Relaxed structures from a DFT study of these cases:
- interstitial O in VSi2 (P6222)
- off-center O on V's site in VSi2 (P6222)
- off-center O on Si's site in VSi2 (P6222)

They can include metastable forms and reference structures, such as a clean host or a free molecule. Learned potentials proposed many of the starting structures, and made any amorphous part.

A periodic cell (OSi162V81), relaxed in r2SCAN:
244
Lattice="13.5865 0 0 -6.7932 11.7662 0 0 0 18.989" pbc="T T T"
Si 1.122 0.629 1.037
Si 5.633 0.638 1.05
Si 10.159 0.636 1.041
V -1.132 1.964 1.025
V 3.402 1.96 1.045
V 7.92 1.962 1.044
Si 1.162 3.279 1.033
Si 5.681 3.284 1.047
Si 10.2 3.292 1.034
Si -1.17 4.562 1.038
Si 3.369 4.563 1.049
Si 7.889 4.564 1.049
V 1.128 5.881 1.048
V 10.178 5.885 1.047
V -5.66 9.803 1.05
V 3.394 9.804 1.045
Si 1.155 11.126 1.048
Si 5.692 11.128 1.05
V 5.656 5.884 1.05
Si -1.11 7.206 1.052
Si 3.42 7.208 1.052
Si 7.945 7.207 1.052
Si -3.425 8.481 1.053
Si 1.104 8.48 1.051
Si 5.632 8.483 1.051
V -1.134 9.804 1.052
Si -3.368 11.125 1.053
Si 0.029 1.281 3.097
Si 9.029 1.266 3.147
Si 11.281 2.586 3.102
Si 2.279 2.658 3.148
V 0.008 3.94 3.109
Si -2.28 5.217 3.149
V 2.271 -0.001 3.167
V 11.32 0.003 3.152
Si 4.53 1.277 3.158
Si 6.779 2.643 3.153
V 4.529 3.929 3.155
V 9.042 3.922 3.152
Si 2.264 5.205 3.162
Si 6.786 5.201 3.16
Si -0.001 6.567 3.161
Si 4.525 6.57 3.163
Si 9.048 6.573 3.163
V -2.268 7.838 3.166
V 2.261 7.844 3.163
V 6.788 7.848 3.162
Si -4.528 9.123 3.165
Si -0.004 9.116 3.161
Si 4.524 9.123 3.158
Si -2.265 10.485 3.163
Si 2.258 10.481 3.156
Si 6.798 10.474 3.162
V -0.006 11.757 3.154
Si -1.389 3.506 5.059
Si 12.437 0.509 5.2
Si 3.455 0.611 5.276
Si 7.927 0.643 5.268
V 1.23 1.943 5.261
V 5.659 1.959 5.273
V 10.079 1.995 5.252
Si 3.393 3.289 5.266
Si 7.862 3.284 5.267
Si 1.144 4.543 5.276
Si 5.677 4.568 5.271
Si 10.093 4.607 5.297
V -1.133 5.883 5.288
V 3.389 5.885 5.276
V 7.903 5.895 5.272
Si -3.431 7.217 5.279
Si 1.108 7.202 5.275
Si 5.63 7.207 5.276
Si -1.107 8.486 5.276
Si 3.418 8.486 5.272
Si 7.95 8.483 5.276
V -3.393 9.8 5.276
V 1.129 9.802 5.27
V 5.662 9.789 5.283
Si -5.688 11.132 5.29
Si -1.151 11.12 5.272
Si 3.337 11.136 5.272
O -0.692 2.102 5.692
Si 1.134 0.619 7.429
Si 5.639 0.637 7.383
Si 10.174 0.644 7.375
V 3.41 1.958 7.379
V 7.925 1.963 7.381
Si 1.221 3.314 7.431
Si 5.687 3.284 7.383
Si 10.229 3.292 7.385
Si -1.157 4.572 7.402
Si 3.388 4.57 7.386
Si 7.893 4.565 7.388
V -3.401 5.896 7.399
V 1.144 5.895 7.392
V 5.66 5.885 7.386
Si -1.101 7.209 7.395
Si 3.424 7.211 7.385
Si 7.951 7.206 7.389
Si -3.42 8.483 7.39
Si 1.11 8.486 7.382
Si 5.637 8.482 7.394
V -1.129 9.803 7.386
V 3.402 9.812 7.38
V 7.927 9.794 7.392
Si -3.363 11.118 7.393
Si 1.161 11.129 7.384
Si 5.706 11.144 7.391
V 12.451 1.946 7.588
V 6.798 0 9.495
V 11.332 0.017 9.5
Si 4.538 1.274 9.498
Si 9.057 1.278 9.495
Si 2.282 2.628 9.513
Si 6.796 2.646 9.496
V -0.003 3.902 9.508
V 4.531 3.922 9.498
V 9.053 3.934 9.498
Si -2.263 5.21 9.504
Si 2.27 5.195 9.499
Si 6.791 5.203 9.497
Si 0.004 6.568 9.502
Si 4.53 6.571 9.497
Si 9.055 6.569 9.502
V -2.262 7.843 9.5
V 2.266 7.846 9.497
V 6.794 7.846 9.5
Si -4.524 9.121 9.503
Si 0.005 9.121 9.496
Si 4.53 9.127 9.498
Si -2.256 10.485 9.499
Si 2.268 10.493 9.493
Si 6.798 10.476 9.507
V -4.514 11.753 9.512
Si 0.026 1.257 9.559
Si 11.29 2.668 9.555
Si 3.432 0.638 11.612
Si 7.952 0.64 11.605
Si 12.472 0.634 11.628
V 1.14 1.963 11.624
V 5.664 1.962 11.608
V 10.183 1.96 11.622
Si -1.153 3.286 11.627
Si 3.378 3.286 11.612
Si 7.899 3.283 11.606
Si 1.162 4.562 11.61
Si 5.689 4.562 11.606
Si 10.214 4.565 11.611
V -1.13 5.886 11.612
V 3.398 5.884 11.607
V 7.926 5.883 11.607
Si -3.42 7.207 11.609
Si 1.11 7.206 11.606
Si 5.636 7.206 11.607
Si -1.102 8.483 11.607
Si 3.424 8.485 11.606
Si 7.953 8.482 11.61
V -3.393 9.805 11.609
V 1.137 9.806 11.605
V 5.664 9.802 11.614
Si -5.684 11.125 11.615
Si -1.152 11.127 11.607
Si 3.372 11.126 11.608
Si 1.107 0.636 13.721
Si 5.636 0.639 13.715
Si 10.162 0.636 13.719
V -1.132 1.961 13.725
V 3.398 1.961 13.718
V 7.926 1.961 13.715
Si 1.161 3.287 13.721
Si 5.688 3.284 13.715
Si 10.216 3.287 13.719
Si -1.158 4.565 13.721
Si 3.372 4.563 13.717
Si 7.899 4.561 13.715
V -3.397 5.885 13.718
V 1.133 5.885 13.715
V 5.661 5.883 13.715
Si -1.105 7.209 13.716
Si 3.423 7.206 13.715
Si 7.952 7.204 13.717
Si -3.422 8.483 13.717
Si 1.107 8.484 13.715
Si 5.635 8.48 13.717
V -5.66 9.803 13.719
V -1.131 9.806 13.715
V 3.396 9.804 13.716
Si -3.369 11.127 13.717
Si 1.158 11.127 13.714
Si 5.688 11.123 13.721
V 6.793 -0.001 15.823
V 11.321 -0.001 15.823
Si 0 1.276 15.825
Si 4.53 1.276 15.823
Si 9.055 1.277 15.823
Si 2.266 2.644 15.824
Si 6.792 2.644 15.822
Si 11.319 2.644 15.823
V 0 3.922 15.823
V 4.529 3.922 15.823
V 9.055 3.923 15.822
Si -2.265 5.202 15.823
Si 2.265 5.2 15.823
Si 6.792 5.199 15.823
Si 0 6.568 15.823
Si 4.528 6.566 15.823
Si 9.057 6.567 15.824
V -2.265 7.844 15.824
V 2.264 7.844 15.823
V 6.793 7.844 15.824
Si -4.528 9.121 15.825
Si 0 9.121 15.823
Si 4.528 9.12 15.824
Si -2.264 10.488 15.824
Si 2.263 10.488 15.822
Si 6.793 10.486 15.824
V -4.528 11.765 15.824
Si 3.424 0.635 17.93
Si 7.951 0.637 17.929
Si 12.48 0.634 17.926
V 1.133 1.959 17.926
V 5.66 1.96 17.93
V 10.186 1.962 17.926
Si -1.162 3.286 17.922
Si 3.371 3.284 17.93
Si 7.897 3.285 17.928
Si 1.157 4.563 17.928
Si 5.685 4.562 17.93
Si 10.212 4.566 17.924
V -1.134 5.886 17.93
V 3.395 5.884 17.931
V 7.923 5.884 17.931
Si -3.424 7.208 17.932
Si 1.105 7.206 17.931
Si 5.633 7.206 17.932
Si -1.107 8.483 17.932
Si 3.421 8.482 17.931
Si 7.95 8.481 17.932
V -3.396 9.804 17.932
V 1.131 9.804 17.931
V 5.66 9.804 17.931
Si -5.687 11.122 17.926
Si -1.158 11.126 17.931
Si 3.37 11.125 17.928

A periodic cell (OSi162V81), relaxed in r2SCAN:
244
Lattice="13.5865 0 0 -6.7932 11.7662 0 0 0 18.989" pbc="T T T"
Si 5.634 0.644 1.05
Si 1.117 0.652 1.032
V 3.41 1.968 1.036
V 7.913 1.965 1.041
V 12.434 1.972 1.034
Si 5.684 3.29 1.046
Si 10.167 3.302 1.007
Si -1.195 4.583 1.01
Si 3.372 4.569 1.048
Si 7.88 4.573 1.041
V 5.655 5.891 1.05
V 10.166 5.894 1.038
Si -1.126 7.22 1.044
Si 7.943 7.217 1.05
Si 10.163 0.649 1.05
Si 1.151 3.275 1.051
V 1.12 5.88 1.066
Si 3.423 7.214 1.055
Si -3.434 8.494 1.052
Si 1.098 8.492 1.056
Si 5.633 8.491 1.055
V -5.667 9.814 1.053
V -1.141 9.815 1.054
V 3.397 9.814 1.056
Si -3.379 11.14 1.06
Si 1.156 11.135 1.05
Si 5.686 11.138 1.06
V 0.001 4.109 3.043
Si -0.071 1.161 3.125
Si 2.347 2.669 3.141
Si 11.187 2.664 3.072
V 9.03 3.941 3.142
Si -2.286 5.215 3.149
V 2.234 0.047 3.185
V 6.792 0.007 3.163
V 11.327 0.009 3.183
Si 4.542 1.291 3.158
Si 9.035 1.276 3.156
Si 6.79 2.654 3.157
V 4.543 3.939 3.157
Si 2.294 5.224 3.168
Si 6.792 5.211 3.16
Si -0.006 6.634 3.159
Si 4.534 6.58 3.165
Si 9.053 6.583 3.159
V 6.793 7.846 3.166
V -2.27 7.866 3.161
V 2.268 7.865 3.162
Si -4.528 9.131 3.167
Si -0.002 9.15 3.162
Si 4.525 9.124 3.17
Si 6.793 10.438 3.186
Si -2.267 10.499 3.17
Si 2.265 10.492 3.163
O -0.106 2.553 4.22
Si 3.478 0.6 5.281
Si 7.954 0.637 5.277
V 5.681 1.953 5.277
V 10.2 1.961 5.256
Si -1.294 3.28 5.315
Si 3.407 3.297 5.271
Si 7.9 3.279 5.27
Si 1.22 4.62 5.299
Si 5.701 4.559 5.275
Si 10.171 4.586 5.254
V -1.107 5.834 5.255
V 3.418 5.887 5.283
V 7.927 5.882 5.274
Si -3.414 7.201 5.273
Si 1.125 7.21 5.281
Si 5.644 7.199 5.28
Si -1.099 8.476 5.27
Si 3.429 8.476 5.283
Si 7.963 8.47 5.28
V -3.381 9.789 5.278
V 1.138 9.801 5.276
V 5.664 9.772 5.298
Si -5.684 11.101 5.291
Si -1.135 11.112 5.278
Si 3.358 11.109 5.284
Si 12.43 0.512 5.368
V 1.294 1.869 5.397
Si 1.107 0.595 7.429
Si 5.639 0.627 7.383
Si 10.172 0.633 7.39
V 12.454 1.938 7.406
V 3.387 1.952 7.374
V 7.933 1.957 7.383
Si 1.147 3.281 7.388
Si 5.694 3.28 7.385
Si 10.224 3.277 7.38
Si -1.141 4.563 7.407
Si 3.378 4.558 7.392
Si 7.905 4.555 7.385
V -3.392 5.874 7.386
V 1.145 5.891 7.404
V 5.665 5.874 7.39
Si -1.1 7.192 7.38
Si 3.427 7.2 7.394
Si 7.957 7.192 7.39
Si -3.418 8.468 7.388
Si 1.111 8.48 7.39
Si 5.636 8.459 7.399
V -1.128 9.793 7.386
V 3.393 9.792 7.399
V 7.923 9.779 7.402
Si -3.368 11.103 7.396
Si 1.163 11.122 7.389
Si 5.679 11.076 7.433
Si 0.004 1.271 9.511
Si 4.534 1.274 9.498
Si 9.059 1.274 9.496
Si 2.267 2.637 9.494
Si 6.797 2.638 9.492
Si 11.323 2.638 9.498
V 0.006 3.912 9.5
V 4.535 3.916 9.497
V 9.063 3.916 9.494
Si -2.261 5.193 9.498
Si 2.27 5.191 9.502
Si 6.799 5.192 9.497
Si 0.002 6.565 9.501
Si 4.534 6.557 9.5
Si 9.064 6.557 9.496
V -2.259 7.837 9.496
V 2.267 7.838 9.5
V 6.799 7.836 9.501
Si -4.519 9.109 9.501
Si 0.003 9.117 9.498
Si 4.531 9.112 9.506
Si -2.258 10.48 9.498
Si 2.266 10.485 9.5
Si 6.805 10.475 9.518
V -4.519 11.753 9.507
V 0.002 11.763 9.495
V 4.529 11.758 9.507
Si 3.429 0.637 11.609
Si 7.952 0.636 11.605
Si 12.481 0.634 11.611
V 1.136 1.959 11.609
V 5.664 1.959 11.604
V 10.191 1.958 11.604
Si -1.157 3.28 11.606
Si 3.372 3.281 11.605
Si 7.901 3.281 11.602
Si 1.161 4.558 11.608
Si 5.689 4.558 11.605
Si 10.217 4.558 11.604
V -1.13 5.881 11.605
V 3.398 5.881 11.608
V 7.928 5.881 11.605
Si -3.42 7.203 11.605
Si 1.108 7.203 11.607
Si 5.637 7.203 11.608
Si -1.105 8.481 11.606
Si 3.422 8.48 11.61
Si 7.954 8.48 11.609
V -3.394 9.802 11.607
V 1.133 9.803 11.607
V 5.662 9.801 11.613
Si -5.682 11.127 11.615
Si -1.155 11.125 11.606
Si 3.37 11.123 11.609
Si 1.105 0.64 13.718
Si 5.634 0.638 13.714
Si 10.163 0.638 13.714
V -1.133 1.961 13.714
V 3.396 1.961 13.715
V 7.924 1.961 13.712
Si 1.157 3.283 13.714
Si 5.685 3.282 13.712
Si 10.214 3.283 13.711
Si -1.158 4.56 13.711
Si 3.37 4.56 13.714
Si 7.897 4.56 13.711
V 1.131 5.883 13.714
V 5.659 5.882 13.714
V 10.188 5.883 13.712
Si -1.107 7.205 13.713
Si 3.421 7.204 13.717
Si 7.949 7.204 13.714
Si -3.424 8.482 13.714
Si 1.105 8.482 13.715
Si 5.633 8.481 13.718
V -1.133 9.805 13.714
V 3.396 9.804 13.717
V 7.924 9.804 13.717
Si -3.372 11.127 13.716
Si 1.157 11.127 13.714
Si 5.686 11.127 13.718
V 2.263 0.003 15.824
V 6.791 0.002 15.822
V 11.32 0.003 15.824
Si -0.003 1.28 15.823
Si 4.528 1.28 15.821
Si 9.054 1.279 15.819
Si 2.264 2.648 15.821
Si 6.79 2.646 15.819
Si 11.319 2.648 15.817
V 0 3.927 15.82
V 4.528 3.924 15.82
V 9.055 3.925 15.816
Si -2.262 5.204 15.814
Si 2.263 5.202 15.824
Si 6.792 5.202 15.82
Si 0.002 6.573 15.82
Si 4.528 6.57 15.824
Si 9.057 6.57 15.82
V -2.265 7.848 15.821
V 2.264 7.848 15.824
V 6.792 7.847 15.823
Si -4.529 9.124 15.824
Si -0.001 9.125 15.822
Si 4.528 9.124 15.826
Si -2.265 10.491 15.823
Si 2.263 10.491 15.824
Si 6.792 10.491 15.824
Si 3.422 0.642 17.928
Si 7.949 0.641 17.928
Si 12.475 0.643 17.931
V 1.127 1.971 17.928
V 5.658 1.966 17.929
V 10.183 1.965 17.922
Si -1.161 3.29 17.917
Si 3.367 3.292 17.927
Si 7.892 3.29 17.922
Si 1.153 4.567 17.935
Si 5.681 4.57 17.928
Si 10.209 4.578 17.911
V -1.138 5.898 17.922
V 3.395 5.892 17.932
V 7.921 5.892 17.928
Si -3.429 7.22 17.927
Si 1.106 7.211 17.931
Si 5.632 7.214 17.932
Si -1.11 8.493 17.931
Si 3.419 8.489 17.936
Si 7.946 8.493 17.932
V -3.4 9.814 17.932
V 1.131 9.809 17.933
V 5.659 9.813 17.935
Si -5.691 11.134 17.93
Si -1.161 11.133 17.93
Si 3.368 11.131 17.932

A periodic cell (OSi162V81), relaxed in r2SCAN:
244
Lattice="13.5865 0 0 -6.7932 11.7662 0 0 0 18.989" pbc="T T T"
O 1.08 0 0
Si 1.168 3.366 1.049
Si 5.632 8.477 1.044
V -5.659 9.807 1.045
Si 5.578 11.1 1.05
Si 5.65 0.645 1.058
Si 10.142 0.645 1.06
V -1.137 1.986 1.083
V 3.437 1.993 1.072
V 7.921 1.962 1.058
Si 5.693 3.29 1.057
Si 10.211 3.289 1.059
Si -1.165 4.571 1.063
Si 3.389 4.58 1.056
Si 7.9 4.559 1.058
V 1.138 5.894 1.054
V 5.665 5.888 1.055
V 10.185 5.884 1.058
Si -1.105 7.208 1.057
Si 3.424 7.21 1.055
Si 7.952 7.195 1.067
Si -3.421 8.483 1.052
Si 1.109 8.485 1.055
V -1.122 9.808 1.057
V 3.387 9.804 1.053
Si -3.324 11.13 1.069
Si 1.155 11.125 1.055
Si 1.197 0.97 1.331
Si 6.797 10.519 3.143
V 2.281 0.005 3.209
V 6.799 0 3.17
V 11.311 0.012 3.179
Si 4.538 1.276 3.178
Si 9.052 1.283 3.173
Si 2.271 2.668 3.198
Si 6.794 2.65 3.171
Si 11.303 2.667 3.179
V -0.003 3.928 3.178
V 4.527 3.927 3.169
V 9.056 3.93 3.17
Si -2.266 5.212 3.171
Si 2.266 5.214 3.168
Si 6.794 5.206 3.166
Si -0.001 6.571 3.168
Si 4.532 6.575 3.165
Si 9.06 6.575 3.173
V -2.267 7.85 3.167
V 2.265 7.847 3.167
V 6.795 7.863 3.156
Si -4.531 9.135 3.161
Si 0.002 9.122 3.167
Si 4.532 9.129 3.162
Si -2.251 10.487 3.175
Si 2.261 10.49 3.168
Si -0.073 1.291 3.259
Si 3.427 0.646 5.29
Si 7.949 0.643 5.281
Si 12.456 0.629 5.32
V 1.129 1.969 5.297
V 5.666 1.967 5.282
V 10.186 1.964 5.283
Si -1.16 3.288 5.288
Si 3.382 3.291 5.292
Si 7.901 3.287 5.279
Si 1.161 4.566 5.281
Si 5.69 4.567 5.277
Si 10.215 4.566 5.28
V -1.132 5.886 5.279
V 3.401 5.888 5.277
V 7.926 5.887 5.276
Si -3.422 7.213 5.278
Si 1.108 7.208 5.277
Si 5.64 7.211 5.273
Si -1.106 8.485 5.277
Si 3.425 8.486 5.274
Si 7.951 8.491 5.271
V -3.397 9.81 5.28
V 1.131 9.808 5.277
V 5.66 9.812 5.274
Si -5.699 11.13 5.284
Si -1.156 11.132 5.281
Si 3.361 11.126 5.28
Si 1.107 0.639 7.39
Si 5.635 0.642 7.388
Si 10.161 0.64 7.39
V -1.134 1.966 7.396
V 3.398 1.965 7.392
V 7.925 1.964 7.388
Si 1.159 3.289 7.393
Si 5.688 3.288 7.388
Si 10.216 3.287 7.389
Si -1.158 4.566 7.39
Si 3.372 4.568 7.391
Si 7.9 4.565 7.386
V -3.397 5.887 7.386
V 1.133 5.887 7.388
V 5.662 5.888 7.385
Si -1.106 7.208 7.386
Si 3.423 7.209 7.384
Si 7.951 7.21 7.382
Si -3.422 8.485 7.386
Si 1.106 8.485 7.385
Si 5.635 8.484 7.382
V -5.661 9.806 7.387
V -1.132 9.807 7.386
V 3.395 9.806 7.386
Si -3.371 11.129 7.388
Si 1.156 11.129 7.387
Si 5.685 11.119 7.399
V 2.264 0 9.494
V 6.793 0 9.494
V 11.32 0 9.494
Si 0.002 1.279 9.493
Si 4.53 1.277 9.496
Si 9.056 1.278 9.496
Si 2.264 2.646 9.497
Si 6.793 2.645 9.495
Si 11.32 2.647 9.498
V -0.002 3.923 9.498
V 4.528 3.922 9.496
V 9.056 3.923 9.496
Si -2.267 5.201 9.496
Si 2.262 5.2 9.497
Si 6.791 5.199 9.494
Si -0.002 6.567 9.495
Si 4.527 6.565 9.493
Si 9.055 6.566 9.492
V -2.265 7.844 9.493
V 2.263 7.843 9.493
V 6.792 7.843 9.491
Si -4.529 9.121 9.492
Si -0.001 9.121 9.494
Si 4.527 9.119 9.491
Si -2.264 10.489 9.493
Si 2.262 10.488 9.493
Si 6.795 10.488 9.496
Si 3.422 0.638 11.601
Si 7.949 0.638 11.602
Si 12.479 0.647 11.59
V 1.132 1.96 11.602
V 5.661 1.959 11.603
V 10.188 1.96 11.603
Si -1.158 3.282 11.607
Si 3.371 3.281 11.603
Si 7.899 3.282 11.604
Si 1.158 4.556 11.607
Si 5.687 4.558 11.603
Si 10.216 4.557 11.605
V -1.131 5.878 11.604
V 3.397 5.88 11.603
V 7.926 5.879 11.601
Si -3.422 7.198 11.598
Si 1.107 7.201 11.603
Si 5.635 7.2 11.599
Si -1.105 8.478 11.601
Si 3.422 8.479 11.6
Si 7.952 8.477 11.596
V -3.396 9.802 11.597
V 1.132 9.802 11.601
V 5.659 9.8 11.593
Si -5.686 11.127 11.599
Si -1.159 11.124 11.601
Si 3.367 11.126 11.599
Si 1.094 0.636 13.705
Si 5.637 0.635 13.708
Si 10.154 0.64 13.709
V 3.396 1.956 13.709
V 7.924 1.959 13.712
V 12.454 1.954 13.715
Si 1.158 3.276 13.718
Si 5.688 3.281 13.712
Si 10.219 3.281 13.715
Si -1.153 4.555 13.716
Si 3.371 4.554 13.711
Si 7.901 4.558 13.712
V -3.392 5.879 13.712
V 1.133 5.879 13.713
V 5.662 5.88 13.71
Si -1.103 7.199 13.712
Si 3.422 7.2 13.709
Si 7.955 7.2 13.708
Si -3.411 8.475 13.697
Si 1.107 8.479 13.71
Si 5.634 8.478 13.701
V -1.128 9.799 13.707
V 3.393 9.802 13.706
V 7.922 9.798 13.692
Si -3.367 11.121 13.699
Si 1.155 11.124 13.708
Si 5.663 11.137 13.669
Si 6.72 10.475 15.73
V 6.799 0 15.819
Si 0.003 1.247 15.846
Si 4.542 1.279 15.814
Si 9.055 1.276 15.821
Si 2.263 2.631 15.828
Si 6.795 2.644 15.822
Si 11.325 2.638 15.827
V 0.002 3.903 15.833
V 4.526 3.916 15.822
V 9.059 3.919 15.822
Si -2.261 5.191 15.824
Si 2.267 5.191 15.816
Si 6.792 5.196 15.821
Si 0.001 6.56 15.823
Si 4.527 6.554 15.818
Si 9.059 6.552 15.821
V -2.267 7.84 15.82
V 2.263 7.836 15.819
V 6.791 7.838 15.811
Si -4.523 9.098 15.791
Si 0.001 9.116 15.818
Si 4.51 9.099 15.81
Si -2.255 10.49 15.811
Si 2.258 10.484 15.816
V -4.512 11.761 15.78
V 4.518 11.754 15.81
Si -5.596 10.796 17.658
Si 3.469 0.636 17.92
Si 7.948 0.641 17.934
Si 12.371 0.667 17.939
V 1.135 1.959 17.944
V 5.672 1.958 17.932
V 10.18 1.962 17.936
Si -1.161 3.289 17.945
Si 3.372 3.283 17.937
Si 7.902 3.281 17.934
Si 1.159 4.571 17.922
Si 5.688 4.558 17.932
Si 10.217 4.557 17.934
V -1.128 5.878 17.934
V 3.392 5.882 17.931
V 7.931 5.872 17.935
Si -3.404 7.186 17.933
Si 1.107 7.207 17.931
Si 5.628 7.195 17.926
Si 7.961 8.4 17.94
Si -1.1 8.476 17.932
Si 3.418 8.477 17.93
V -3.357 9.773 17.917
V 1.128 9.804 17.931
V 5.656 9.781 17.906
Si -1.144 11.121 17.931
Si 3.349 11.121 17.929

A periodic cell (OSi162V80), relaxed in r2SCAN:
243
Lattice="13.5865 0 0 -6.7932 11.7662 0 0 0 18.989" pbc="T T T"
Si 1.298 0.603 0.979
V 3.395 1.975 1.045
Si 1.173 3.34 1.026
Si 10.233 3.262 1.038
Si 3.371 4.566 1.05
Si 7.916 4.555 1.049
V 1.142 5.894 1.048
Si 5.643 0.644 1.055
Si 10.161 0.645 1.074
V 7.92 1.961 1.061
Si 5.692 3.289 1.052
Si -1.143 4.535 1.073
V -3.386 5.867 1.055
V 5.665 5.888 1.054
Si -1.105 7.188 1.061
Si 3.426 7.21 1.056
Si 7.955 7.202 1.054
Si -3.417 8.473 1.058
Si 1.106 8.482 1.059
Si 5.637 8.481 1.062
V -5.651 9.792 1.052
V -1.126 9.803 1.056
V 3.38 9.806 1.063
Si -3.32 11.1 1.062
Si 1.168 11.135 1.06
Si 5.671 11.135 1.117
O -0.366 1.014 1.276
Si -0.118 1.342 3.097
Si 2.218 2.624 3.148
Si 11.354 2.559 3.142
V 2.256 0.003 3.158
Si 4.516 1.28 3.16
Si 9.055 1.267 3.172
Si 6.786 2.638 3.165
V 0.006 3.924 3.184
V 4.532 3.922 3.163
V 9.069 3.899 3.155
Si -2.257 5.182 3.168
Si 2.264 5.19 3.164
Si 6.797 5.193 3.161
Si 0 6.557 3.166
Si 4.531 6.564 3.164
Si 9.06 6.561 3.165
V -2.264 7.838 3.17
V 2.263 7.836 3.165
V 6.797 7.841 3.166
Si -4.529 9.118 3.166
Si -0.005 9.114 3.169
Si 4.524 9.117 3.174
Si -2.264 10.484 3.176
Si 2.248 10.48 3.176
Si 6.797 10.511 3.169
V 4.468 11.722 3.249
V -0.016 11.764 3.169
Si 3.414 0.636 5.273
Si 7.937 0.636 5.279
Si 12.485 0.643 5.287
V 1.125 1.955 5.291
V 5.656 1.959 5.274
V 10.179 1.957 5.29
Si -1.17 3.271 5.278
Si 3.363 3.277 5.263
Si 7.9 3.278 5.274
Si 10.215 4.549 5.276
Si 1.154 4.552 5.281
Si 5.685 4.559 5.273
V -1.136 5.877 5.279
V 3.397 5.881 5.273
V 7.926 5.877 5.274
Si -3.425 7.199 5.275
Si 1.104 7.201 5.278
Si 5.634 7.203 5.274
Si -1.11 8.477 5.277
Si 3.416 8.476 5.281
Si 7.951 8.48 5.274
V -3.402 9.801 5.278
V 1.117 9.798 5.285
V 5.656 9.805 5.278
Si -5.692 11.136 5.274
Si -1.165 11.126 5.281
Si 3.347 11.12 5.298
Si 1.104 0.633 7.389
Si 5.631 0.638 7.387
Si 10.16 0.638 7.393
V 3.393 1.959 7.382
V 7.921 1.959 7.389
V 12.45 1.959 7.404
Si 1.155 3.28 7.387
Si 5.686 3.282 7.383
Si 10.212 3.283 7.39
Si -1.161 4.555 7.385
Si 3.37 4.555 7.38
Si 7.898 4.557 7.384
V 1.129 5.88 7.386
V 5.659 5.881 7.384
V 10.188 5.881 7.385
Si -1.111 7.201 7.388
Si 3.42 7.2 7.386
Si 7.949 7.202 7.384
Si -3.425 8.478 7.385
Si 1.103 8.477 7.389
Si 5.635 8.48 7.386
V -1.136 9.802 7.386
V 3.392 9.799 7.391
V 7.923 9.801 7.383
Si -3.375 11.125 7.385
Si 1.153 11.126 7.389
Si 5.681 11.127 7.386
V 2.264 -0.001 9.495
V 6.79 0 9.496
Si 0.002 1.275 9.497
Si 4.527 1.278 9.494
Si 9.053 1.277 9.497
Si 2.264 2.644 9.493
Si 6.791 2.646 9.495
Si 11.318 2.646 9.498
V 0 3.921 9.493
V 4.529 3.923 9.493
V 9.056 3.923 9.497
Si -2.265 5.201 9.495
Si 2.266 5.199 9.492
Si 6.794 5.2 9.494
Si 0 6.567 9.495
Si 4.53 6.566 9.494
Si 9.057 6.567 9.495
V -2.266 7.844 9.496
V 2.264 7.844 9.495
V 6.793 7.843 9.495
Si -4.53 9.121 9.494
Si -0.002 9.121 9.497
Si 4.529 9.119 9.496
Si -2.267 10.489 9.495
Si 2.261 10.488 9.497
Si 6.793 10.487 9.493
V 4.527 11.765 9.497
Si 3.423 0.637 11.603
Si 7.949 0.638 11.605
Si 12.48 0.637 11.6
V 1.133 1.963 11.601
V 5.66 1.962 11.603
V 10.189 1.963 11.603
Si -1.158 3.288 11.6
Si 3.371 3.286 11.601
Si 7.898 3.285 11.604
Si 1.16 4.565 11.601
Si 5.687 4.564 11.603
Si 10.214 4.563 11.605
V -1.132 5.885 11.603
V 3.397 5.886 11.603
V 7.925 5.885 11.604
Si -3.423 7.206 11.605
Si 1.106 7.208 11.604
Si 5.636 7.208 11.605
Si -1.107 8.483 11.606
Si 3.422 8.484 11.604
Si 7.952 8.483 11.605
V -3.397 9.805 11.604
V 1.131 9.806 11.605
V 5.661 9.805 11.602
Si -5.686 11.125 11.601
Si -1.159 11.127 11.604
Si 3.37 11.126 11.604
Si 1.112 0.639 13.704
Si 5.638 0.64 13.712
Si 10.162 0.64 13.704
V -1.133 1.964 13.695
V 3.402 1.962 13.708
V 7.926 1.964 13.711
Si 1.159 3.288 13.706
Si 5.692 3.285 13.71
Si 10.22 3.283 13.714
Si -1.157 4.564 13.71
Si 3.375 4.565 13.709
Si 7.904 4.564 13.712
V -3.395 5.885 13.716
V 1.135 5.886 13.709
V 5.665 5.887 13.715
Si -1.104 7.205 13.715
Si 3.426 7.211 13.713
Si 7.953 7.209 13.716
Si -3.42 8.484 13.716
Si 1.107 8.483 13.715
Si 5.637 8.487 13.716
V -5.658 9.807 13.715
V -1.132 9.806 13.715
V 3.398 9.806 13.712
Si -3.369 11.126 13.714
Si 1.159 11.127 13.716
Si 5.693 11.128 13.705
V 2.263 0.008 15.824
V 6.792 0.002 15.824
V 11.316 -0.001 15.791
Si 0.003 1.286 15.788
Si 4.537 1.285 15.816
Si 9.063 1.278 15.814
Si 6.797 2.65 15.821
Si 2.282 2.664 15.802
Si 11.337 2.656 15.826
V 0.004 3.928 15.813
V 4.542 3.936 15.814
V 9.065 3.924 15.821
Si -2.254 5.195 15.826
Si 2.277 5.216 15.816
Si 6.801 5.206 15.824
Si 0.004 6.565 15.824
Si 4.539 6.58 15.822
Si 9.064 6.568 15.825
V -2.26 7.842 15.826
V 2.271 7.852 15.825
V 6.799 7.854 15.828
Si -4.528 9.124 15.827
Si 0.001 9.123 15.826
Si 4.537 9.141 15.832
Si -2.263 10.491 15.826
Si 2.264 10.489 15.828
Si 6.785 10.497 15.826
V 1.188 1.989 17.848
Si 3.437 0.639 17.921
Si 7.951 0.642 17.934
Si 12.414 0.721 17.857
V 5.669 1.962 17.933
V 10.184 1.954 17.919
Si 3.385 3.297 17.922
Si 7.908 3.282 17.934
Si 10.232 4.547 17.931
Si 1.166 4.571 17.914
Si 5.696 4.568 17.931
V -1.117 5.864 17.944
V 3.411 5.901 17.929
V 7.931 5.886 17.931
Si -3.418 7.201 17.935
Si 1.116 7.212 17.933
Si 5.641 7.22 17.936
Si -1.103 8.475 17.938
Si 3.426 8.497 17.94
Si 7.958 8.484 17.936
V -3.394 9.801 17.934
V 1.129 9.804 17.937
Si -5.71 11.145 17.932
Si -1.153 11.126 17.936
Si 3.373 11.147 17.944
Si -1.089 3.186 17.991
V 5.663 9.862 17.978
